Relaxed structures: P-3m1 MgCl2(0001) on P4/nmm BaHI(001)

12 cells of MgCl2(0001) on 6 of BaHI(001), with [11-20] along [120]; the film is strained by +2.6% and −4.2% in the plane and +0.7% along its normal. The learned potential PET-MAD placed the film on the substrate, for up to three pairs of terminations. DFT then relaxed up to 6 Å on each side of the interface, with the rest of the substrate held and the rest of the film rigid, and the same atoms of each slab alone.

The interface (36 Ba, 96 Cl, 36 H, 36 I and 48 Mg atoms), relaxed in r2SCAN+rVV10:
252
Lattice="4.7147 9.4294 0 -9.4294 9.4294 0 0 0 57.6" pbc="T T F"
I -2.358 4.715 6.646
I 2.357 4.715 6.646
I -7.072 9.429 6.646
I -2.358 9.429 6.646
I 2.357 9.429 6.646
I -2.358 14.144 6.646
Ba 0 2.358 8.057
Ba -4.715 7.073 8.057
Ba 0 7.073 8.057
Ba -4.715 11.787 8.057
Ba 0 11.787 8.057
Ba -4.715 16.502 8.057
H 0 -0.001 9.356
H -4.715 4.714 9.356
H 0 4.714 9.356
H -2.363 7.069 9.357
H 2.351 7.069 9.357
H -4.715 9.429 9.356
H 0 9.429 9.356
H -7.078 11.784 9.357
H -2.364 11.784 9.357
H 2.351 11.784 9.357
H -4.715 14.143 9.356
H -2.364 16.499 9.357
Ba -2.362 4.716 10.681
Ba 2.352 4.716 10.681
Ba -7.077 9.431 10.681
Ba -2.362 9.431 10.681
Ba 2.353 9.431 10.681
Ba -2.362 14.146 10.681
I 0 2.357 11.95
I -4.715 7.072 11.95
I 0 7.072 11.95
I -4.715 11.787 11.95
I 0 11.787 11.95
I -4.715 16.501 11.95
I -2.357 4.715 14.392
I 2.357 4.715 14.392
I -7.072 9.429 14.392
I -2.357 9.429 14.392
I 2.357 9.429 14.392
I -2.357 14.144 14.392
Ba 0 2.357 15.689
Ba -4.715 7.072 15.689
Ba 0 7.072 15.689
Ba -4.715 11.787 15.689
Ba 0 11.787 15.689
Ba -4.715 16.501 15.689
H 0 0 17.021
H -2.357 2.357 17.021
H -4.715 4.715 17.021
H 0 4.715 17.021
H -7.072 7.072 17.021
H -2.357 7.072 17.021
H 2.357 7.072 17.021
H -4.715 9.429 17.021
H 0 9.429 17.021
H -7.072 11.787 17.021
H -2.357 11.787 17.021
H -4.715 14.144 17.021
Ba -2.357 4.715 18.353
Ba 2.357 4.715 18.353
Ba -7.072 9.429 18.353
Ba -2.357 9.429 18.353
Ba 2.357 9.429 18.353
Ba -2.357 14.144 18.353
I 0 2.357 19.65
I -4.715 7.072 19.65
I 0 7.072 19.65
I -4.715 11.787 19.65
I 0 11.787 19.65
I -4.715 16.501 19.65
I -2.357 4.715 22.092
I 2.357 4.715 22.092
I -7.072 9.429 22.092
I -2.357 9.429 22.092
I 2.357 9.429 22.092
I -2.357 14.144 22.092
Ba -0.002 2.355 23.367
Ba -4.715 7.073 23.365
Ba -0.001 7.072 23.367
Ba -4.717 11.787 23.375
Ba 0.003 11.786 23.371
Ba -4.715 16.501 23.373
H 0 0 24.674
H -4.713 4.719 24.658
H -0.002 4.713 24.659
H -7.066 7.076 24.667
H -2.36 7.077 24.66
H 2.351 7.074 24.667
H -4.718 9.424 24.67
H 0.001 9.427 24.669
H -7.083 11.781 24.665
H -2.352 11.784 24.665
H 2.362 11.78 24.661
H -4.716 14.145 24.654
Ba -2.357 4.716 25.956
Ba 2.349 4.713 25.957
Ba -7.074 9.427 25.971
Ba -2.357 9.427 25.962
Ba 2.357 9.427 25.97
Ba -2.351 14.145 25.956
I -0.014 2.365 27.309
I -4.703 7.064 27.309
I -0.018 7.062 27.292
I -4.724 11.806 27.252
I 0.022 11.799 27.277
I -4.711 16.471 27.269
Cl -4.043 4.917 30.672
Cl -0.502 4.926 30.669
Cl -6.023 8.104 30.724
Cl -2.467 8.095 30.691
Cl 1.09 8.099 30.722
Cl -7.937 11.198 30.739
Cl 2.638 11.205 30.708
Cl -6.39 14.367 30.675
Cl -2.86 14.358 30.677
Cl -4.418 11.188 30.791
Cl -0.913 11.196 30.765
Cl -4.824 17.536 30.756
Mg -4.187 7.014 32.049
Mg -0.251 0.744 32.125
Mg -2.221 3.873 32.06
Mg 1.321 3.878 32.063
Mg -0.649 7.017 32.053
Mg 2.888 7.026 32.1
Mg 0.929 10.165 32.126
Mg -4.573 13.303 32.086
Mg -1.043 13.3 32.085
Mg -3.007 16.452 32.096
Mg -6.146 10.16 32.163
Mg -2.609 10.152 32.165
Cl -2.367 5.961 33.433
Cl 1.164 5.957 33.449
Cl -0.402 2.839 33.462
Cl -5.897 5.959 33.451
Cl -7.869 9.099 33.516
Cl -4.326 9.066 33.507
Cl -0.786 9.078 33.494
Cl 2.743 9.112 33.504
Cl -6.301 12.277 33.488
Cl -2.756 12.273 33.502
Cl 0.786 12.263 33.476
Cl -4.724 15.384 33.464
Cl -4.157 4.869 36.576
Cl -0.621 4.869 36.576
Cl -6.122 8.012 36.576
Cl -2.586 8.012 36.576
Cl 0.95 8.012 36.576
Cl -8.086 11.155 36.576
Cl -4.55 11.155 36.576
Cl -1.014 11.155 36.576
Cl 2.522 11.155 36.576
Cl -6.514 14.298 36.576
Cl -2.978 14.298 36.576
Cl -4.943 17.441 36.576
Mg -0.37 0.672 37.956
Mg -2.335 3.815 37.956
Mg 1.201 3.815 37.956
Mg -4.299 6.958 37.956
Mg -0.763 6.958 37.956
Mg 2.773 6.958 37.956
Mg -6.264 10.102 37.956
Mg -2.728 10.101 37.956
Mg 0.808 10.102 37.956
Mg -4.692 13.245 37.956
Mg -1.156 13.245 37.956
Mg -3.121 16.388 37.956
Cl -0.514 2.76 39.334
Cl -2.478 5.903 39.334
Cl 1.058 5.903 39.334
Cl -7.979 9.046 39.334
Cl -4.442 9.046 39.334
Cl -0.906 9.046 39.334
Cl 2.63 9.046 39.334
Cl -6.407 12.189 39.334
Cl -2.871 12.189 39.334
Cl 0.665 12.189 39.334
Cl -4.835 15.333 39.334
Cl -1.299 15.333 39.334
Cl -4.157 4.869 42.459
Cl -0.621 4.869 42.459
Cl -6.122 8.012 42.459
Cl -2.586 8.012 42.459
Cl 0.95 8.012 42.459
Cl -8.086 11.155 42.459
Cl -4.55 11.155 42.459
Cl -1.014 11.155 42.459
Cl 2.522 11.155 42.459
Cl -6.514 14.298 42.459
Cl -2.978 14.298 42.459
Cl -4.943 17.441 42.459
Mg -0.37 0.672 43.839
Mg -2.335 3.815 43.839
Mg 1.201 3.815 43.839
Mg -4.299 6.958 43.839
Mg -0.763 6.958 43.839
Mg 2.773 6.958 43.839
Mg -6.264 10.102 43.839
Mg -2.728 10.101 43.839
Mg 0.808 10.102 43.839
Mg -4.692 13.245 43.839
Mg -1.156 13.245 43.839
Mg -3.121 16.388 43.839
Cl -0.514 2.76 45.217
Cl -2.478 5.903 45.217
Cl 1.058 5.903 45.217
Cl -7.979 9.046 45.217
Cl -4.442 9.046 45.217
Cl -0.906 9.046 45.217
Cl 2.63 9.046 45.217
Cl -6.407 12.189 45.217
Cl -2.871 12.189 45.217
Cl 0.665 12.189 45.217
Cl -4.835 15.333 45.217
Cl -1.299 15.333 45.217
Cl -4.263 4.817 48.292
Cl -0.727 4.817 48.292
Cl -6.227 7.96 48.292
Cl -2.691 7.96 48.292
Cl 0.845 7.96 48.292
Cl -8.192 11.103 48.292
Cl -4.655 11.103 48.292
Cl -1.119 11.103 48.292
Cl 2.417 11.103 48.292
Cl -6.62 14.246 48.292
Cl -3.084 14.247 48.292
Cl -5.048 17.39 48.292
Mg -0.482 0.62 49.67
Mg -2.447 3.763 49.67
Mg 1.089 3.763 49.67
Mg -4.411 6.906 49.67
Mg -0.875 6.906 49.67
Mg 2.661 6.906 49.67
Mg -6.375 10.049 49.67
Mg -2.84 10.049 49.67
Mg 0.696 10.049 49.67
Mg -4.804 13.192 49.67
Mg -1.268 13.192 49.67
Mg -3.232 16.335 49.67
Cl -0.628 2.704 51.055
Cl -2.593 5.847 51.055
Cl 0.943 5.847 51.055
Cl -8.093 8.99 51.055
Cl -4.557 8.99 51.055
Cl -1.021 8.99 51.055
Cl 2.515 8.99 51.055
Cl -6.522 12.133 51.055
Cl -2.986 12.133 51.055
Cl 0.55 12.133 51.055
Cl -4.95 15.276 51.055
Cl -1.414 15.276 51.055

The strained slab of P-3m1 MgCl2(0001) alone (96 Cl and 48 Mg atoms), relaxed in r2SCAN+rVV10:
144
Lattice="4.7147 9.4294 0 -9.4294 9.4294 0 0 0 33.6" pbc="T T F"
Cl -4.028 4.938 6.633
Cl -0.494 4.939 6.635
Cl -5.996 8.082 6.635
Cl -2.459 8.082 6.636
Cl 1.077 8.082 6.634
Cl -7.959 11.224 6.636
Cl -4.424 11.225 6.635
Cl -0.887 11.226 6.636
Cl 2.648 11.225 6.635
Cl -6.388 14.368 6.636
Cl -2.852 14.367 6.635
Cl -4.816 17.511 6.636
Mg -0.25 0.74 8.024
Mg -2.214 3.884 8.024
Mg 1.322 3.884 8.025
Mg -4.179 7.026 8.024
Mg -0.642 7.027 8.023
Mg 2.893 7.026 8.024
Mg -6.144 10.171 8.024
Mg -2.607 10.172 8.024
Mg 0.929 10.17 8.024
Mg -4.572 13.313 8.023
Mg -1.034 13.313 8.023
Mg -3 16.455 8.024
Cl -0.395 2.823 9.402
Cl -5.896 5.969 9.402
Cl -2.359 5.969 9.401
Cl 1.175 5.968 9.402
Cl -7.862 9.11 9.402
Cl -4.324 9.11 9.401
Cl -0.789 9.111 9.402
Cl 2.748 9.11 9.401
Cl -6.288 12.255 9.403
Cl -2.752 12.256 9.401
Cl 0.784 12.253 9.401
Cl -4.718 15.397 9.402
Cl -4.15 4.875 12.488
Cl -0.614 4.875 12.488
Cl -6.115 8.018 12.488
Cl -2.579 8.018 12.488
Cl 0.957 8.018 12.488
Cl -8.079 11.161 12.488
Cl -4.543 11.161 12.488
Cl -1.007 11.161 12.488
Cl 2.529 11.161 12.488
Cl -6.508 14.305 12.488
Cl -2.972 14.305 12.488
Cl -4.936 17.448 12.488
Mg -0.364 0.678 13.867
Mg -2.328 3.821 13.867
Mg 1.208 3.822 13.867
Mg -4.293 6.965 13.867
Mg -0.756 6.965 13.867
Mg 2.78 6.965 13.867
Mg -6.257 10.108 13.867
Mg -2.721 10.108 13.867
Mg 0.815 10.108 13.867
Mg -4.685 13.251 13.867
Mg -1.149 13.251 13.867
Mg -3.114 16.394 13.867
Cl -0.507 2.766 15.245
Cl -2.471 5.909 15.245
Cl 1.065 5.909 15.245
Cl -7.972 9.053 15.245
Cl -4.436 9.053 15.245
Cl -0.9 9.053 15.245
Cl 2.636 9.053 15.245
Cl -6.4 12.196 15.245
Cl -2.864 12.196 15.245
Cl 0.672 12.196 15.245
Cl -4.829 15.339 15.245
Cl -1.293 15.339 15.245
Cl -4.15 4.875 18.371
Cl -0.614 4.875 18.371
Cl -6.115 8.018 18.371
Cl -2.579 8.018 18.371
Cl 0.957 8.018 18.371
Cl -8.079 11.161 18.371
Cl -4.543 11.161 18.371
Cl -1.007 11.161 18.371
Cl 2.529 11.161 18.371
Cl -6.508 14.305 18.371
Cl -2.972 14.305 18.371
Cl -4.936 17.448 18.371
Mg -0.364 0.678 19.75
Mg -2.328 3.821 19.75
Mg 1.208 3.822 19.75
Mg -4.293 6.965 19.75
Mg -0.756 6.965 19.75
Mg 2.78 6.965 19.75
Mg -6.257 10.108 19.75
Mg -2.721 10.108 19.75
Mg 0.815 10.108 19.75
Mg -4.685 13.251 19.75
Mg -1.149 13.251 19.75
Mg -3.114 16.394 19.75
Cl -0.507 2.766 21.128
Cl -2.471 5.909 21.128
Cl 1.065 5.909 21.128
Cl -7.972 9.053 21.128
Cl -4.436 9.053 21.128
Cl -0.9 9.053 21.128
Cl 2.636 9.053 21.128
Cl -6.4 12.196 21.128
Cl -2.864 12.196 21.128
Cl 0.672 12.196 21.128
Cl -4.829 15.339 21.128
Cl -1.293 15.339 21.128
Cl -4.256 4.823 24.204
Cl -0.72 4.823 24.204
Cl -6.22 7.966 24.204
Cl -2.684 7.967 24.204
Cl 0.852 7.967 24.204
Cl -8.185 11.11 24.204
Cl -4.649 11.11 24.204
Cl -1.113 11.11 24.204
Cl 2.423 11.11 24.204
Cl -6.613 14.253 24.204
Cl -3.077 14.253 24.204
Cl -5.042 17.396 24.204
Mg -0.475 0.626 25.581
Mg -2.44 3.769 25.581
Mg 1.096 3.769 25.581
Mg -4.404 6.912 25.581
Mg -0.868 6.912 25.581
Mg 2.668 6.912 25.581
Mg -6.369 10.055 25.581
Mg -2.833 10.055 25.581
Mg 0.703 10.055 25.581
Mg -4.797 13.198 25.581
Mg -1.261 13.198 25.581
Mg -3.226 16.341 25.581
Cl -0.622 2.71 26.966
Cl -2.586 5.853 26.966
Cl 0.95 5.853 26.966
Cl -8.087 8.996 26.966
Cl -4.551 8.996 26.966
Cl -1.015 8.996 26.966
Cl 2.521 8.996 26.966
Cl -6.515 12.139 26.966
Cl -2.979 12.139 26.966
Cl 0.557 12.139 26.966
Cl -4.944 15.282 26.966
Cl -1.407 15.282 26.966
